Relaxed structures from a DFT study of an N vacancy near the interface of SiO2 on Si3N4

They can include metastable forms and reference structures, such as a clean host or a free molecule. Learned potentials proposed many of the starting structures, and made any amorphous part.

A periodic cell (H11N80O75Si97, net moment 1 μB), relaxed in r2SCAN:
263
Lattice="11.3 0 0 0 11.3 0 0.0291 0.0511 25.4063" pbc="T T T"
O 6.314 10.135 0.134
Si 6.884 8.614 0.241
N 1.796 6.454 0.34
Si 3.224 9.723 0.3
O 10.525 10.584 0.308
O 9.001 5.909 0.382
N 10.729 7.859 0.436
Si 9.645 2.256 0.68
O 5.004 5.922 0.792
N 4.198 8.36 0.806
O 11.103 2.94 0.924
N 1.685 9.252 0.865
Si 1.174 2.011 1.039
Si 6.139 4.803 1.088
N 3.788 11.139 1.087
N 8.323 3.1 1.3
Si 3.493 3.828 1.321
Si 5.524 10.906 1.277
Si 10.013 6.619 1.428
N 6.281 1.034 1.615
O 2.573 2.534 1.669
N 5.101 3.512 1.726
N 9.279 0.864 1.819
N 6.641 7.955 1.829
Si 10.638 11.122 1.868
N 11.206 5.5 2.016
Si 1.529 6.116 1.961
Si 7.792 1.593 2.073
N 0.698 0.877 2.204
N 2.732 4.96 2.339
N 7.119 5.281 2.445
Si 5.041 8.402 2.364
Si 1.309 9.163 2.554
Si 5.531 2.154 2.72
Si 8.051 3.893 2.812
N 10.998 9.769 2.846
N 5.222 10.042 2.796
N 9.159 7.111 2.928
Si 3.776 11.002 2.879
Si 7.402 6.925 2.969
H 10.276 9.066 2.971
N 1.478 7.523 3.079
N 7.086 2.541 3.412
H 3.629 6.863 3.436
Si 10.985 4.618 3.477
N 2.403 10.146 3.489
N 4.321 1.253 3.635
N 0.894 3.425 3.743
N 4.403 7.465 3.669
Si 0.725 1.699 3.811
N 9.497 3.849 3.761
Si 2.403 4.234 3.851
H 9.752 1.888 4.083
N 10.492 1.302 4.439
Si 9.661 6.73 4.581
N 6.814 7.372 4.598
N 2.419 5.65 4.748
N 11.16 5.988 4.669
Si 1.343 6.902 4.735
N 1.959 1.102 4.896
N 3.445 3.497 4.999
Si 1.866 10.668 5.037
Si 3.528 1.829 5.099
H 7.421 2.477 5.17
N 8.445 5.556 5.154
Si 5.22 7.192 5.154
Si 9.034 4.017 5.486
N 0.312 10.359 5.646
H 6.271 10.754 5.598
Si 10.267 0.283 5.722
N 8.071 2.683 5.941
N 9.262 7.783 5.901
Si 3.29 4.957 5.988
N 4.843 5.658 6.046
Si 7.779 6.853 5.951
N 8.879 10.651 6.023
N 1.837 7.684 6.23
N 3.011 10.156 6.254
H 10.829 4.989 6.468
N 5.015 8.297 6.522
N 10.158 4.27 6.714
Si 7.274 10.792 6.674
N 4.047 1.509 6.753
Si 3.33 8.523 6.824
Si 9.194 9.155 6.894
N 10.707 0.749 7.292
Si 0.313 10.575 7.346
Si 3.32 0.099 7.36
N 2.234 5.112 7.393
Si 5.787 5.239 7.444
N 6.969 6.55 7.409
Si 7.471 2.406 7.523
N 7.516 9.237 7.488
N 6.054 3.497 7.617
N 6.786 0.777 7.786
Si 1.798 6.755 7.76
Si 6.254 8.121 7.822
N 10.645 9.315 7.992
Si 4.672 2.55 8.129
N 1.669 0.187 8.154
Si 10.183 3.741 8.309
N 3.144 7.656 8.34
N 0.524 3.067 8.361
Si 0.358 1.419 8.496
N 8.889 2.609 8.503
Si 1.907 3.999 8.667
N 4.074 10.848 8.792
N 3.24 3.044 8.922
N 4.892 5.495 8.864
N 0.518 6.919 8.933
Si 5.689 0.309 9.154
Si 0.141 8.565 9.317
N 5.604 8.118 9.45
Si 4.29 6.979 9.454
N 10.139 4.829 9.642
H 5.288 4.962 9.633
N 5.108 1.799 9.686
Si 2.52 10.919 9.654
Si 9.134 1.596 9.907
N 1.589 9.516 9.899
N 10.938 1.046 10.002
N 1.672 4.814 10.174
Si 0.188 5.701 10.226
N 6.534 10.586 10.152
Si 8.31 10.777 10.339
H 9.545 4.424 10.374
Si 3.573 2.257 10.455
N 2.348 0.986 10.746
Si 5.886 9.154 10.811
N 10.82 8.631 10.902
N 3.838 6.483 11.038
H 8.72 6.962 11.128
N 8.628 2.423 11.232
Si 0.525 0.824 11.449
Si 2.903 5.004 11.353
Si 1.077 9.162 11.507
N 3.671 3.469 11.716
Si 9.908 7.486 11.804
N 11.135 6.221 11.867
O 7.072 8.837 11.916
N 4.466 9.185 11.875
N 8.659 10.994 12.086
Si 3.744 7.653 12.305
N 0.886 10.626 12.316
N 2.002 7.987 12.395
Si 9.005 1.402 12.468
N 10.808 1.59 12.655
O 2.212 5.388 12.783
O 5.586 4.794 12.907
Si 7.455 10.117 12.913
Si 1.132 6.583 12.952
N 6.043 11.148 12.991
Si 4.521 3.591 13.269
N 9.615 8.205 13.324
Si 4.611 10.266 13.288
H 10.185 9.032 13.474
O 3.239 11.112 13.494
O 5.391 2.308 13.629
N 4.626 7.079 13.744
O 8.025 1.625 13.785
Si 1.687 10.731 13.819
Si 6.005 6.012 13.89
O 7.422 6.853 13.875
Si 6.474 1.195 13.976
Si 0.148 1.885 14.166
O 1.23 3.078 14.203
O 0.843 6.857 14.537
Si 8.383 8.049 14.497
O 3.605 3.818 14.638
N 7.594 9.578 14.581
O 0.946 0.558 14.676
O 1.527 9.402 14.689
N 4.859 9.564 14.873
O 10.296 2.221 15.227
Si 4.514 7.945 15.238
O 6.222 5.194 15.287
Si 2.26 3.326 15.436
O 6.303 0.575 15.482
Si 1.534 8.003 15.476
Si 6.288 10.236 15.604
O 3.059 7.636 15.858
O 9.054 7.833 15.958
O 2.453 1.911 16.266
O 5.641 7.423 16.313
O 1.51 4.388 16.467
Si 6.34 5.99 16.686
Si 10.251 2.027 16.818
O 10.491 5.837 16.8
O 0.814 8.238 16.896
O 8.765 1.55 17.163
Si 9.286 6.835 17.208
O 6.188 9.971 17.219
O 0.102 1.011 17.301
O 7.825 6.117 17.328
Si 1.708 0.919 17.371
Si 0.187 4.706 17.398
O 1.973 10.59 17.465
O 10.549 3.411 17.569
O 5.477 5.135 17.713
Si 1.223 9.273 18.092
O 4.7 2.796 18.349
Si 7.985 1.797 18.544
O 7.291 3.262 18.582
O 9.662 7.544 18.635
Si 5.855 10.771 18.596
O 4.397 0.162 18.739
O 6.849 0.708 18.716
O 2.282 1.571 18.745
Si 5.812 3.921 18.709
O 11.102 9.735 18.73
O 0.571 5.154 18.893
Si 3.853 1.646 19.115
O 2.097 8.423 19.195
Si 9.986 8.869 19.528
O 9.06 1.509 19.713
O 8.574 9.609 19.772
O 6.044 9.835 19.918
O 5.739 4.633 20.155
O 3.846 6.58 20.196
Si 0.742 4.99 20.489
Si 2.513 7.484 20.47
O 3.956 2.127 20.656
O 1.848 3.822 20.692
Si 7.375 9.853 20.849
O 1.329 6.451 20.937
O 10.614 8.75 21.037
Si 4.843 5.621 21.065
Si 8.967 0.998 21.244
O 10.665 4.553 21.294
Si 3.142 3.252 21.48
O 7.66 11.335 21.498
O 10.235 0.067 21.622
O 2.896 8.465 21.717
O 8.958 2.417 22.039
O 3.991 4.555 21.953
O 5.804 6.532 21.973
O 7.282 8.714 22.005
Si 10.838 9.957 22.128
O 1.116 10.263 22.372
Si 10.048 3.554 22.456
O 2.664 2.457 22.782
Si 6.824 7.402 22.866
O 11.285 2.668 22.989
Si 2.191 9.205 22.956
O 8.105 6.487 23.28
O 10.133 9.44 23.489
Si 1.414 2.925 23.657
O 9.352 4.331 23.707
O 1.457 4.606 23.736
O 1.283 8.133 23.781
O 3.682 6.54 23.999
O 3.224 9.826 24.057
Si 8.345 5.366 24.442
N 6.124 7.779 24.389
Si 2.546 5.493 24.567
H 9.537 1.821 24.717
O 1.525 1.868 24.888
O 6.933 4.763 25.025
Si 4.713 7.16 25.124
Si 9.973 9.26 25.08
O 3.366 4.231 25.178
Si 1.08 7.973 25.371
O 8.456 8.884 25.363

A periodic cell (H11N80O75Si97, charge -1, net moment 2 μB), relaxed in r2SCAN:
263
Lattice="11.3 0 0 0 11.3 0 0.0291 0.0511 25.4063" pbc="T T T"
Si 1.025 7.907 0.014
O 6.288 10.107 0.161
Si 6.873 8.597 0.292
O 10.551 10.557 0.325
O 8.98 5.904 0.409
N 1.792 6.447 0.37
Si 3.197 9.698 0.352
N 10.701 7.825 0.451
Si 9.63 2.228 0.676
O 4.999 5.895 0.792
N 4.179 8.336 0.848
O 11.085 2.927 0.897
N 1.655 9.235 0.92
Si 1.16 2.004 1.046
Si 6.13 4.768 1.084
N 3.765 11.119 1.111
N 8.299 3.069 1.28
Si 3.483 3.813 1.33
Si 5.5 10.886 1.3
Si 9.993 6.602 1.48
N 6.262 1.016 1.6
O 2.563 2.521 1.665
N 5.091 3.481 1.714
N 9.266 0.838 1.804
N 6.622 7.923 1.871
Si 10.632 11.103 1.891
N 11.203 5.482 2.027
Si 1.525 6.101 1.994
Si 7.775 1.561 2.063
N 0.686 0.873 2.199
N 2.729 4.94 2.352
N 7.099 5.23 2.438
Si 5.03 8.392 2.414
Si 1.294 9.156 2.621
Si 5.523 2.128 2.722
Si 8.04 3.852 2.809
N 10.96 9.716 2.824
N 5.21 10.035 2.817
Si 3.755 10.992 2.91
Si 7.379 6.859 2.994
N 9.122 7.007 2.978
N 1.482 7.503 3.116
N 7.081 2.504 3.404
Si 10.973 4.579 3.476
H 3.525 6.994 3.524
N 2.402 10.14 3.543
N 4.316 1.244 3.638
N 0.885 3.392 3.737
N 9.498 3.777 3.728
N 4.391 7.469 3.725
H 10.477 9.569 3.703
Si 0.718 1.659 3.836
Si 2.387 4.206 3.859
H 9.745 1.756 3.98
N 10.484 1.241 4.43
Si 9.618 6.635 4.636
N 6.796 7.206 4.631
N 11.139 5.941 4.683
N 2.382 5.617 4.758
Si 1.308 6.867 4.762
N 1.974 1.109 4.901
N 3.42 3.484 5.018
Si 3.529 1.823 5.116
Si 1.91 10.689 5.131
H 7.453 2.239 5.206
N 8.443 5.385 5.215
Si 5.207 7.139 5.198
Si 9.054 3.841 5.468
N 0.347 10.38 5.634
Si 10.12 0.172 5.671
N 8.896 10.392 5.699
N 8.05 2.55 5.976
Si 3.214 4.917 6.018
Si 7.754 6.668 5.988
N 9.187 7.625 5.988
N 4.752 5.642 6.105
N 1.842 7.641 6.243
H 11.097 4.528 6.307
N 3.07 10.088 6.28
N 10.306 3.968 6.598
N 5.074 8.243 6.571
H 5.575 10.639 6.605
N 4.148 1.47 6.696
Si 3.35 8.459 6.824
Si 9.122 9.152 6.768
Si 4.253 11.082 7.027
N 10.412 0.698 7.303
Si 0.225 10.597 7.307
N 2.083 5.043 7.399
Si 7.367 2.408 7.542
Si 5.709 5.177 7.468
N 6.941 6.453 7.451
N 5.921 3.442 7.571
Si 1.788 6.73 7.768
Si 6.329 8.074 7.866
N 7.714 9.15 7.891
N 10.623 9.291 7.941
N 1.418 0.237 8.118
Si 4.549 2.508 8.101
N 6.857 0.835 8.165
Si 10.142 3.782 8.271
N 3.182 7.569 8.325
Si 0.099 1.282 8.543
N 8.572 3.14 8.545
N 0.328 2.955 8.653
Si 1.753 3.921 8.685
N 4.067 10.908 8.748
Si 7.695 10.681 8.754
N 3.114 3.003 8.872
N 4.842 5.402 8.908
N 0.595 7.016 8.976
Si 5.54 0.398 9.317
H 9.432 5.718 9.278
Si 0.176 8.656 9.259
N 10.185 5.052 9.426
Si 2.434 11.022 9.374
Si 4.297 6.914 9.457
N 5.643 8.002 9.472
H 5.235 4.843 9.661
N 4.977 1.878 9.798
N 1.657 9.553 9.837
N 6.468 10.509 10.01
N 10.838 0.581 10.066
Si 8.05 3.217 10.203
N 1.62 4.802 10.184
Si 0.229 5.796 10.188
Si 9.165 0.212 10.361
Si 3.427 2.293 10.44
N 2.237 1.026 10.658
Si 5.972 9.079 10.76
N 8.525 1.768 10.936
N 10.861 8.716 10.868
N 3.824 6.463 11.052
H 8.797 7.014 11.055
Si 0.592 0.764 11.399
Si 2.846 5.025 11.358
Si 1.154 9.212 11.435
N 3.581 3.489 11.722
N 11.178 6.297 11.84
Si 9.97 7.557 11.752
O 7.244 8.853 11.796
N 4.611 9.123 11.863
N 8.988 10.965 12.096
Si 3.786 7.652 12.291
N 0.942 10.63 12.326
N 2.064 8.055 12.384
Si 9.137 1.373 12.468
N 10.887 1.736 12.546
O 2.192 5.435 12.804
Si 7.642 10.138 12.755
N 6.203 11.16 12.845
O 5.589 4.784 12.911
Si 1.159 6.674 12.943
Si 4.491 3.587 13.222
Si 4.774 10.254 13.191
N 9.674 8.205 13.299
H 10.222 9.049 13.446
O 3.404 11.106 13.352
O 5.373 2.286 13.514
O 8.047 1.814 13.605
Si 1.855 10.785 13.734
Si 6.53 1.236 13.822
N 4.648 7.08 13.754
Si 6.021 6.016 13.88
O 7.434 6.879 13.852
Si 0.214 1.943 14.097
O 1.057 3.285 14.381
Si 8.422 8.076 14.445
O 1.237 0.753 14.482
O 0.904 6.989 14.531
N 7.707 9.639 14.473
O 3.588 3.786 14.604
O 1.653 9.548 14.727
N 4.994 9.6 14.802
O 10.271 1.867 15.117
Si 4.596 8 15.216
O 6.427 0.634 15.34
O 6.261 5.211 15.283
Si 2.253 3.426 15.48
Si 1.618 8.123 15.468
Si 6.415 10.299 15.508
O 3.141 7.753 15.868
O 9.055 7.889 15.933
O 2.433 2.017 16.322
O 5.716 7.464 16.298
O 1.659 4.559 16.53
Si 10.277 1.994 16.716
Si 6.402 6.024 16.672
O 10.581 5.964 16.781
O 0.873 8.333 16.881
O 6.292 10.079 17.137
O 8.797 1.613 17.175
O 10.604 3.483 17.183
Si 9.332 6.904 17.183
O 0.129 1.059 17.342
Si 0.235 4.779 17.329
O 7.896 6.133 17.3
Si 1.735 0.989 17.42
O 2.008 10.662 17.506
O 5.547 5.185 17.72
Si 1.258 9.334 18.11
O 4.754 2.848 18.36
Si 5.92 10.823 18.542
Si 8.039 1.85 18.569
O 7.346 3.317 18.623
O 9.687 7.603 18.619
O 4.458 0.216 18.692
O 6.897 0.766 18.719
Si 5.862 3.975 18.729
O 2.333 1.619 18.788
O 11.134 9.778 18.753
O 0.463 5.04 18.895
Si 3.914 1.689 19.124
O 2.12 8.462 19.204
Si 10.015 8.906 19.544
O 9.109 1.535 19.733
O 8.601 9.638 19.786
O 6.083 9.858 19.849
O 5.76 4.685 20.169
O 3.841 6.602 20.21
Si 0.724 4.969 20.483
Si 2.501 7.498 20.475
O 4.007 2.16 20.669
O 1.867 3.837 20.682
Si 7.377 9.869 20.84
O 1.301 6.453 20.862
Si 4.844 5.652 21.086
O 10.628 8.764 21.054
Si 8.973 1.01 21.264
O 10.664 4.549 21.311
O 7.649 0.059 21.479
Si 3.154 3.268 21.487
O 10.223 0.064 21.657
O 2.85 8.453 21.747
O 3.998 4.573 21.958
O 5.795 6.566 21.993
O 7.256 8.736 22
O 8.952 2.425 22.059
Si 10.825 9.953 22.177
O 1.101 10.262 22.424
Si 10.047 3.56 22.485
O 2.658 2.465 22.773
Si 6.817 7.426 22.896
O 11.288 2.673 22.997
Si 2.164 9.188 23.006
O 8.101 6.507 23.296
O 10.101 9.425 23.517
Si 1.417 2.933 23.671
O 9.348 4.351 23.715
O 1.458 4.617 23.731
O 1.25 8.122 23.822
O 3.669 6.544 24.018
O 3.204 9.795 24.101
N 6.115 7.776 24.419
Si 8.336 5.378 24.463
Si 2.535 5.497 24.593
H 9.525 1.797 24.709
O 1.532 1.872 24.889
O 6.921 4.757 25.011
Si 9.962 9.24 25.123
O 3.347 4.223 25.185
Si 4.702 7.152 25.155
O 8.438 8.885 25.396

A periodic cell (H11N80O75Si97, charge -1, net moment 2 μB), relaxed in r2SCAN:
263
Lattice="11.3 0 0 0 11.3 0 0.0291 0.0511 25.4063" pbc="T T T"
O 6.338 10.138 0.128
Si 6.9 8.615 0.245
N 1.828 6.47 0.34
Si 3.245 9.731 0.299
O 10.532 10.586 0.319
O 9.021 5.916 0.377
N 10.75 7.862 0.432
Si 9.674 2.258 0.69
O 5.019 5.929 0.803
N 4.219 8.369 0.816
O 11.129 2.951 0.929
N 1.706 9.269 0.867
Si 1.193 2.011 1.053
Si 6.154 4.809 1.1
N 3.816 11.149 1.07
N 8.348 3.107 1.289
Si 3.514 3.829 1.319
Si 5.549 10.918 1.269
Si 10.044 6.616 1.423
N 6.308 1.048 1.597
O 2.6 2.531 1.656
N 5.123 3.517 1.724
N 9.303 0.872 1.826
N 6.665 7.962 1.834
Si 10.659 11.126 1.884
N 11.243 5.506 2
Si 1.565 6.133 1.965
Si 7.815 1.602 2.069
N 0.717 0.879 2.211
N 2.753 4.959 2.329
N 7.147 5.284 2.443
Si 5.069 8.422 2.382
Si 1.345 9.192 2.572
Si 5.559 2.159 2.718
Si 8.082 3.895 2.809
N 11.021 9.768 2.848
N 5.25 10.065 2.787
N 9.192 7.101 2.917
Si 3.798 11.027 2.873
Si 7.437 6.927 2.966
H 10.309 9.055 2.964
N 1.522 7.542 3.071
N 7.115 2.548 3.404
Si 11.027 4.614 3.458
H 3.668 6.905 3.503
N 2.429 10.187 3.491
N 4.349 1.269 3.618
N 0.93 3.424 3.737
N 9.539 3.845 3.736
N 4.456 7.501 3.707
Si 0.763 1.692 3.834
Si 2.435 4.244 3.853
H 9.773 1.844 4.107
N 10.525 1.269 4.452
N 11.216 5.992 4.643
Si 9.709 6.711 4.563
N 6.883 7.359 4.595
N 2.478 5.673 4.728
Si 1.396 6.919 4.729
N 2.018 1.137 4.896
N 3.49 3.523 4.987
Si 3.584 1.859 5.111
Si 1.966 10.708 5.097
H 7.453 2.46 5.209
N 8.511 5.533 5.162
Si 5.299 7.216 5.184
Si 9.104 3.989 5.474
N 0.398 10.385 5.658
Si 10.354 0.282 5.779
Si 7.841 6.83 5.949
N 9.311 7.777 5.864
N 8.121 2.686 5.954
Si 3.358 4.983 5.969
N 4.914 5.673 6.038
N 1.901 7.701 6.211
N 3.171 10.127 6.194
H 5.666 10.704 6.273
N 8.982 10.668 6.25
H 10.978 4.894 6.387
N 10.291 4.196 6.646
N 5.139 8.289 6.573
N 4.265 1.52 6.662
Si 3.418 8.52 6.806
Si 9.33 9.085 6.911
Si 4.417 11.105 6.913
N 10.797 0.812 7.329
N 2.297 5.139 7.357
N 7.056 6.571 7.423
Si 0.433 10.597 7.367
Si 5.851 5.269 7.45
Si 7.532 2.481 7.556
N 6.134 3.544 7.631
Si 1.864 6.772 7.736
N 7.789 9.206 7.821
Si 8.154 10.978 7.801
N 6.879 0.853 7.925
Si 6.4 8.167 7.894
N 10.778 9.3 7.969
N 1.728 0.142 8.095
Si 4.753 2.533 8.082
N 0.657 3.07 8.34
Si 10.32 3.701 8.26
N 3.216 7.652 8.312
Si 0.618 1.402 8.47
N 8.982 2.65 8.499
Si 2.013 4.024 8.634
N 4.352 10.777 8.621
N 3.353 3.091 8.867
N 4.949 5.516 8.859
N 0.599 6.938 8.909
Si 5.766 0.339 9.24
Si 0.284 8.594 9.302
Si 9.412 1.167 9.351
Si 4.335 6.984 9.448
Si 2.712 10.909 9.393
N 10.242 4.838 9.548
N 5.651 8.108 9.482
H 5.276 4.922 9.613
N 5.199 1.845 9.679
N 11.063 1.027 9.921
N 1.744 9.504 9.853
N 1.732 4.837 10.133
H 9.457 4.682 10.164
Si 0.258 5.726 10.171
N 6.543 10.567 10.276
Si 3.646 2.227 10.386
N 2.625 0.874 10.556
Si 8.223 10.796 10.696
N 8.452 1.231 10.754
N 10.909 8.683 10.873
Si 5.849 9.118 10.853
N 3.867 6.481 11.035
H 8.795 7.054 10.985
Si 2.926 4.998 11.335
Si 0.615 1.024 11.46
Si 1.167 9.262 11.455
N 3.665 3.452 11.679
Si 9.964 7.537 11.736
N 11.157 6.243 11.802
N 4.424 9.175 11.899
O 6.984 8.707 11.981
Si 3.73 7.636 12.306
N 0.885 10.715 12.253
Si 8.922 1.138 12.398
N 2.013 8.027 12.407
N 8.644 10.711 12.405
N 10.532 1.638 12.596
O 2.217 5.415 12.755
Si 1.13 6.614 12.91
O 5.551 4.695 12.985
N 5.988 11.049 13.026
Si 7.327 9.922 13.057
Si 4.425 3.518 13.26
N 9.58 8.131 13.302
Si 4.511 10.248 13.313
O 7.826 1.763 13.462
H 10.084 9 13.464
O 3.172 11.123 13.558
O 5.213 2.188 13.668
N 4.627 7.055 13.757
Si 1.587 10.789 13.783
Si 6.393 1.148 13.917
Si 5.959 5.941 13.932
O 7.429 6.695 13.906
Si 11.238 1.919 14.087
O 1.004 3.135 14.218
O 0.784 6.872 14.491
Si 8.376 7.911 14.502
O 0.783 0.614 14.588
O 3.463 3.767 14.592
N 7.478 9.377 14.682
O 1.384 9.463 14.682
N 4.775 9.564 14.914
O 10.113 2.172 15.219
Si 4.455 7.932 15.238
O 6.399 0.519 15.44
Si 2.118 3.295 15.389
O 6.12 5.175 15.367
Si 1.45 8.04 15.422
Si 6.231 10.184 15.637
O 2.973 7.652 15.796
O 9.096 7.753 15.945
O 2.347 1.87 16.202
O 5.542 7.423 16.364
O 1.454 4.352 16.485
Si 6.259 6.005 16.74
Si 10.173 1.968 16.803
O 10.42 5.762 16.843
O 0.762 8.224 16.875
O 8.698 1.492 17.204
Si 9.249 6.798 17.233
O 0.031 0.946 17.262
Si 1.639 0.893 17.334
O 6.125 9.987 17.26
Si 0.134 4.642 17.415
O 7.754 6.15 17.36
O 1.935 10.57 17.457
O 10.513 3.334 17.576
O 5.42 5.16 17.796
Si 1.188 9.245 18.072
O 4.662 2.785 18.348
Si 7.933 1.786 18.577
O 7.251 3.26 18.585
Si 5.798 10.774 18.64
O 2.226 1.574 18.695
Si 5.769 3.908 18.736
O 9.635 7.521 18.653
O 11.078 9.711 18.734
O 4.334 0.15 18.769
O 6.78 0.72 18.785
O 0.521 5.102 18.907
Si 3.789 1.644 19.101
O 2.073 8.394 19.174
Si 9.961 8.853 19.535
O 9.015 1.516 19.743
O 8.548 9.598 19.774
O 6.011 9.834 19.955
O 5.709 4.584 20.201
O 3.829 6.561 20.204
Si 0.708 4.975 20.499
Si 2.493 7.47 20.459
O 3.894 2.121 20.643
O 1.811 3.81 20.713
O 1.304 6.44 20.924
Si 7.359 9.84 20.863
O 10.592 8.744 21.045
Si 4.822 5.606 21.086
Si 8.953 0.987 21.268
O 10.636 4.546 21.311
Si 3.11 3.247 21.492
O 7.656 11.313 21.527
O 10.234 0.062 21.614
O 2.879 8.455 21.702
O 3.954 4.552 21.971
O 5.794 6.517 21.981
O 7.278 8.691 22.007
O 8.951 2.397 22.076
Si 10.838 9.953 22.13
O 1.119 10.258 22.361
Si 10.041 3.54 22.48
O 2.658 2.447 22.797
Si 6.821 7.384 22.875
O 11.291 2.667 22.997
Si 2.195 9.201 22.953
O 8.105 6.468 23.274
O 10.142 9.45 23.495
Si 1.414 2.922 23.679
O 9.354 4.32 23.727
O 1.462 4.604 23.756
O 1.289 8.137 23.784
O 3.7 6.543 24.002
O 3.238 9.818 24.048
N 6.134 7.775 24.396
Si 8.351 5.364 24.453
Si 2.562 5.495 24.574
H 9.577 1.814 24.729
O 1.525 1.856 24.897
O 6.938 4.77 25.031
Si 4.723 7.164 25.139
Si 9.989 9.262 25.09
O 3.389 4.233 25.173
Si 1.103 7.987 25.38
O 8.471 8.873 25.355
